Relaxed structures from a DFT study of a Si dangling bond (backed by two Si and one O) near the interface of HfSiO4 on Si(001)

They can include metastable forms and reference structures, such as a clean host or a free molecule. Learned potentials proposed many of the starting structures, and made any amorphous part.

A periodic cell (H7Hf38O176Si246, charge -1), relaxed in HSE06:
467
Lattice="10.8885 10.8885 0 -10.8885 10.8885 0 -1.2979 0.0441 32.6726" pbc="T T T"
O 1.15 3.938 0.051
O 3.588 6.807 0.094
O 1.19 14.821 0.106
O 3.595 17.704 0.103
O -1.641 12.315 0.165
O 9.247 12.315 0.17
Si 2.351 2.766 0.371
Si 0.242 5.212 0.467
Si 4.792 5.728 0.467
Si -5.26 10.247 0.474
Si 5.631 10.244 0.473
Si 0.248 16.116 0.478
Si 4.825 16.662 0.459
Si -2.784 13.389 0.638
Si 8.113 13.391 0.644
Si 2.549 7.914 0.74
Si -3.464 8.656 0.654
Si 7.426 8.651 0.658
Si -0.54 11.232 0.709
Si 10.381 11.262 0.728
Si 2.555 18.816 0.748
Si 2.273 13.774 0.775
Si -1.562 4.185 1.745
Si -1.57 15.075 1.74
Si 3.74 4.054 1.813
Si -4.441 6.875 1.815
Si 6.428 6.863 1.799
Si -4.411 12.137 1.772
Si 6.491 12.129 1.776
Si -7.049 9.537 1.873
Si 3.846 9.517 1.868
Si -1.702 9.572 1.902
Si 9.191 9.588 1.893
Si 3.842 15.039 1.92
Si 1.12 1.504 1.966
Si 1.103 6.712 2.07
Si 1.037 12.298 2.065
Si 1.101 17.619 2.077
Si -3.003 5.486 3.101
Si -5.733 13.592 3.118
Si -3.013 16.382 3.096
Si -0.328 8.168 3.227
Si -8.448 10.916 3.204
Si 2.469 10.877 3.24
Si 5.195 13.57 3.161
Si -0.339 19.071 3.232
Si -0.287 2.833 3.265
Si 5.124 8.143 3.296
Si -5.769 8.155 3.292
Si -3.038 10.923 3.285
Si 7.857 10.918 3.295
Si -0.317 13.739 3.298
Si 2.526 5.394 3.353
Si 2.504 16.32 3.397
Si -4.347 14.968 4.476
Si 6.562 14.973 4.504
Si -1.699 6.818 4.569
Si -4.391 9.537 4.624
Si 1.077 9.52 4.574
Si 6.498 9.533 4.623
Si -7.087 12.276 4.555
Si -1.672 12.318 4.607
Si 3.806 12.271 4.58
Si 9.234 12.327 4.591
Si -1.703 17.708 4.565
Si 1.082 20.429 4.554
Si 1.081 4.104 4.665
Si 3.807 6.811 4.685
Si 1.077 14.992 4.69
Si 3.819 17.72 4.707
Si -0.278 10.921 5.916
Si 10.611 10.924 5.909
Si -3.028 13.666 5.947
Si -5.676 16.314 5.932
Si 5.216 16.315 5.945
Si 2.442 2.712 5.966
Si -0.309 5.486 5.952
Si -3.025 8.17 5.965
Si 2.423 8.191 5.984
Si 7.862 8.169 5.967
Si -5.753 10.922 5.95
Si 5.144 10.912 5.964
Si 2.443 13.598 5.982
Si 7.881 13.656 5.954
Si -0.319 16.383 5.96
Si 2.414 19.098 5.981
Si -1.649 4.118 7.325
Si -4.359 6.8 7.341
Si 1.049 6.836 7.314
Si -7.103 9.566 7.333
Si -1.639 9.553 7.277
Si 3.783 9.559 7.336
Si 9.252 9.556 7.272
Si -9.813 12.247 7.322
Si 1.071 12.244 7.331
Si -4.378 12.283 7.292
Si 6.516 12.284 7.297
Si -7.07 14.98 7.287
Si -1.658 15.005 7.324
Si 3.82 14.982 7.297
Si -4.364 17.685 7.335
Si 1.049 17.732 7.314
Si 2.441 5.465 8.629
Si -3.01 10.907 8.631
Si 7.882 10.905 8.633
Si 2.438 16.358 8.631
Si -0.285 2.74 8.672
Si -2.997 5.458 8.713
Si -5.74 8.181 8.678
Si -0.294 8.204 8.663
Si 5.15 8.177 8.679
Si -8.461 10.909 8.708
Si 2.429 10.906 8.712
Si -5.722 13.638 8.662
Si -0.291 13.63 8.673
Si 5.169 13.636 8.666
Si -3.002 16.348 8.713
Si -0.296 19.096 8.663
Si -1.673 1.372 10.012
Si 1.104 4.111 10.006
Si -7.119 6.819 10.028
Si 3.769 6.816 10.028
Si -1.638 6.852 10.036
Si -9.826 9.53 10.048
Si -4.35 9.549 10.018
Si 1.061 9.528 10.05
Si 6.539 9.547 10.017
Si -7.069 12.289 10.022
Si -1.676 12.261 10.012
Si 3.819 12.289 10.024
Si 1.101 15.001 10.005
Si -1.639 17.741 10.034
Si -4.379 4.094 10.056
Si -4.381 14.981 10.055
Si -3.039 2.7 11.406
Si -5.75 5.473 11.394
Si -0.254 5.486 11.354
Si -8.468 8.168 11.418
Si -3.006 8.191 11.409
Si 2.421 8.166 11.418
Si -11.208 10.897 11.365
Si -5.708 10.924 11.368
Si -0.321 10.897 11.365
Si 5.182 10.923 11.368
Si -3.041 13.59 11.407
Si -8.399 13.67 11.374
Si 2.488 13.671 11.373
Si -5.75 16.361 11.394
Si -0.256 16.375 11.354
Si -3.006 19.079 11.409
Si -1.643 4.117 12.644
Si -9.789 12.269 12.618
Si 1.099 12.269 12.617
Si -1.643 15.006 12.644
Si -4.397 6.833 12.749
Si -7.058 9.558 12.702
Si 3.831 9.557 12.702
Si -4.397 17.721 12.748
Si 1.069 6.801 12.804
Si -1.662 9.56 12.784
Si -4.405 12.243 12.827
Si 6.484 12.242 12.826
Si -7.06 15.011 12.811
Si 3.828 15.011 12.81
Si 1.068 17.69 12.803
Si -1.661 20.448 12.784
Si -0.235 2.759 13.913
Si -0.235 13.648 13.912
Si -3.034 5.404 14.024
Si -8.445 10.933 13.988
Si 2.444 10.933 13.987
Si -3.034 16.293 14.024
Si -5.721 8.247 14.126
Si -0.321 8.173 14.14
Si 5.168 8.246 14.126
Si -0.322 19.061 14.141
Si 2.469 5.477 14.188
Si -3.048 10.862 14.194
Si 7.841 10.861 14.194
Si -5.736 13.635 14.224
Si 5.152 13.635 14.223
Si 2.469 16.366 14.187
Si -1.584 1.448 15.269
Si -1.584 12.337 15.268
Si 1.056 4.04 15.397
Si -1.8 6.827 15.411
Si -9.738 9.559 15.37
Si 1.151 9.559 15.369
Si 1.056 14.929 15.396
Si -1.8 17.716 15.412
Si -7.031 6.876 15.53
Si 3.858 6.875 15.529
Si -7.22 12.276 15.489
Si 3.669 12.275 15.488
Si -4.28 4.074 15.551
Si -4.279 14.962 15.552
Si -4.369 9.49 15.671
Si 6.52 9.489 15.671
Si -0.499 5.304 16.561
Si -11.023 11.077 16.561
Si -0.134 11.078 16.56
Si -0.499 16.193 16.562
Si -5.26 5.877 16.686
Si -5.26 16.765 16.687
Si -2.528 2.966 16.782
Si -8.153 8.534 16.806
Si 2.736 8.533 16.805
Si -5.997 10.793 16.813
Si 4.893 10.792 16.812
Si -2.528 13.855 16.781
Si -3.559 7.543 16.875
Si -8.886 13.328 16.865
Si 2.003 13.328 16.863
Si -3.559 18.431 16.877
O -1.522 4.2 17.217
O -1.521 15.088 17.217
O -9.992 12.15 17.311
O 0.897 12.151 17.311
O 3.838 9.65 17.508
O -7.051 9.65 17.509
H -0.901 10.335 17.59
H -0.901 21.224 17.592
O 0.307 6.179 17.662
O 0.307 17.069 17.663
O -2.68 2.062 18.1
H -5.643 5.512 18.072
O -5.54 11.702 18.105
O 5.35 11.7 18.105
O -2.68 12.949 18.097
H -5.643 16.399 18.072
O -8.815 8.21 18.266
O 2.074 8.208 18.264
O -8.543 13.852 18.354
O 2.348 13.851 18.353
O -3.25 7.536 18.486
O -3.25 18.424 18.488
Hf 0.588 7.167 19.293
Hf 0.586 18.057 19.294
O -7.734 11.542 19.623
O 3.156 11.54 19.622
Si -6.103 11.894 19.603
Si 4.787 11.893 19.603
O -0.968 8.563 19.764
O -11.21 11.343 19.829
O -0.319 11.342 19.826
O -0.968 19.452 19.767
Hf -7.692 9.426 19.887
Hf 3.199 9.424 19.887
Hf -2.054 1.73 19.956
O -1.073 5.89 20.009
Hf -2.053 12.618 19.953
Hf -9.364 13.001 19.994
Hf 1.525 12.999 19.991
O -1.073 16.778 20.01
O -6.738 7.741 20.07
O 4.153 7.739 20.066
O -0.113 3.266 20.159
O -5.8 13.343 20.222
O 5.089 13.344 20.22
O -0.112 14.154 20.157
O 1.955 6.259 20.304
O -9.616 9.226 20.323
O 1.274 9.224 20.32
O -3.387 11.289 20.302
O 7.502 11.289 20.305
O -6.544 15.945 20.257
O 4.342 15.947 20.256
O 1.953 17.148 20.305
O -2.557 3.646 20.45
Hf -2.645 7.297 20.358
O -2.556 14.533 20.447
Hf -2.645 18.184 20.361
Si -0.225 9.847 20.495
O -5.688 10.547 20.471
O 5.202 10.546 20.473
Si -0.226 20.736 20.499
Si -1.171 4.397 20.724
Si 3.52 6.382 20.723
Si -1.17 15.284 20.723
Si 3.517 17.272 20.725
Si -6.635 14.517 21.011
Si 4.253 14.518 21.007
O -8.175 14.074 21.09
O 2.713 14.073 21.088
O -3.296 8.994 21.263
O 7.595 8.993 21.267
Si -4.267 10.371 21.44
Si 6.622 10.369 21.443
O -3.832 6.237 21.66
O -3.83 17.124 21.662
O -9.501 11.846 21.888
O 1.389 11.844 21.885
O 3.171 9.77 22.05
O -1.558 1.659 22.107
O -7.719 9.774 22.052
O -0.613 9.907 22.054
O -1.554 12.544 22.102
O -0.614 20.798 22.058
O -0.929 4.743 22.296
O -7.271 6.603 22.301
O 3.621 6.602 22.299
O -1.598 7.369 22.341
O -0.928 15.63 22.295
O -1.594 18.256 22.343
O -5.977 14.769 22.503
O 4.911 14.77 22.499
O -5.149 9.255 22.606
O 5.741 9.252 22.607
Si -8.226 11.193 22.719
Si 2.665 11.189 22.715
O -3.967 11.461 22.654
O 6.921 11.459 22.657
O -7.069 12.255 22.936
O 3.822 12.251 22.934
Si -2.861 12.56 23.121
Si 8.024 12.559 23.126
Si -1.229 6.048 23.217
Hf -3.542 8.012 23.19
Si -1.225 16.934 23.218
Hf -3.537 18.899 23.194
Hf -4.329 5.043 23.334
Hf -6.756 8.206 23.334
Hf 4.138 8.202 23.335
Hf -11.074 11.281 23.317
Hf -0.184 11.278 23.313
Hf -4.324 15.926 23.338
O -3.542 3.113 23.368
O -3.528 14.006 23.363
O -5.15 6.971 23.889
O 5.741 6.971 23.892
O -8.799 7.996 24.035
O 2.097 7.985 24.041
O -2.636 5.911 24.052
O -9.047 10.901 24.098
O 1.843 10.897 24.093
O -2.632 16.8 24.055
O 0.041 6.202 24.173
Hf -6.334 13.588 24.216
Hf 4.568 13.582 24.208
O 0.049 17.084 24.171
O -1.976 11.885 24.347
O 8.911 11.889 24.353
O -3.031 9.136 24.659
O 7.861 9.138 24.661
Si 1.335 6.822 24.892
Si 1.34 17.714 24.887
O -0.239 10.029 24.951
O -5.219 12.217 25.02
O 5.671 12.209 25.023
O -0.239 20.923 24.956
O -5.26 4.389 25.167
O 2.41 5.656 25.234
O -6.92 9.216 25.175
O 3.973 9.223 25.173
O -5.263 15.274 25.164
O 2.43 16.558 25.224
O -7.893 14.011 25.345
O 3.009 14.018 25.333
Hf -9.149 9.44 25.738
Hf 1.744 9.437 25.731
Hf -2.028 10.321 25.805
Hf 8.862 10.324 25.812
Si 2.516 4.389 26.236
O 0.947 7.69 26.198
Si 2.526 15.285 26.219
O 0.951 18.576 26.196
Si -4.978 11.997 26.579
Si 5.909 11.995 26.584
Si -6.376 9.284 26.706
Si 4.518 9.285 26.703
O -3.445 11.572 26.916
O 7.439 11.566 26.923
O 1.074 15.161 26.945
O -1.066 1.169 26.982
O 1.074 4.263 26.981
O -1.062 12.064 26.962
O -5.264 8.171 27.081
O 5.639 8.181 27.074
O -5.828 10.742 27.072
O 5.049 10.748 27.084
Hf -5.177 4.432 27.228
O -9.709 10.637 27.219
O 1.198 10.653 27.197
Hf -5.179 15.321 27.232
O -5.255 13.393 27.302
O 5.631 13.394 27.302
O -1.92 9.179 27.417
O -7.292 15.511 27.446
O 3.592 15.508 27.448
O -1.909 20.063 27.418
O -7.752 9.133 27.521
O 3.146 9.119 27.523
O -3.259 15.613 27.744
O -3.262 4.72 27.751
Si 0.206 11.668 27.828
Si -10.691 11.66 27.856
O -9.767 12.89 28.441
O 1.125 12.904 28.411
Si -5.114 7.666 28.64
Si 5.788 7.659 28.628
O -5.711 17.043 28.647
O -5.71 6.152 28.661
Hf -2.48 11.99 28.682
Hf 8.399 11.982 28.695
Hf 0.596 4.079 28.826
Hf 0.598 14.984 28.789
O -1.332 3.197 28.896
Si -2.422 8.898 28.918
O -1.32 14.097 28.885
Si -2.42 19.778 28.915
Si -2.247 4.587 29.002
O -3.53 7.705 29.009
Si -2.238 15.488 28.991
O -3.517 18.573 28.996
O -0.928 5.592 29.09
O -7.325 11.744 29.08
O 3.526 11.736 29.085
O -0.917 16.492 29.068
O -11.493 11.187 29.213
O -0.588 11.188 29.188
O -3.042 10.277 29.477
O 7.831 10.262 29.47
O -5.617 14.721 29.545
O -6.022 8.576 29.589
O 4.897 8.574 29.59
Si -8.563 12.575 29.603
Si 2.299 12.585 29.596
O 5.252 14.706 29.554
Hf 3.675 5.043 29.732
O 1.605 5.706 29.677
Hf -7.576 9.8 29.713
Hf 3.347 9.788 29.703
Hf 3.677 15.935 29.725
O 1.618 16.597 29.651
O -1.094 8.506 29.831
O -3.709 12.975 29.78
O 7.158 12.961 29.786
O -1.1 19.387 29.839
O -9.296 8.743 29.946
O 1.612 8.8 29.937
O -8.454 14.194 29.87
O 2.402 14.197 29.899
O -3.171 4.542 30.339
O -3.152 15.441 30.335
Si -4.345 3.394 30.442
Hf 0.154 7.006 30.436
Si -4.33 14.295 30.434
Hf 0.183 17.907 30.416
O -9.266 11.459 30.563
O 1.565 11.567 30.627
Hf -10.718 10.086 30.774
Hf 0.187 10.1 30.758
O 3.967 5.385 31.608
O -7.03 10.243 31.595
O 3.848 10.265 31.593
O 3.965 16.272 31.611
O -0.932 16.979 31.743
O -0.983 6.136 31.756
H -4.337 8.295 31.96
H 6.547 8.304 31.958
O -4.759 14.077 31.964
O 6.114 14.068 31.973
O 0.416 8.429 32.069
O -11.956 10.77 32.067
O -1.043 10.788 32.071
O 0.405 19.305 32.082
H 1.67 13.12 32.348
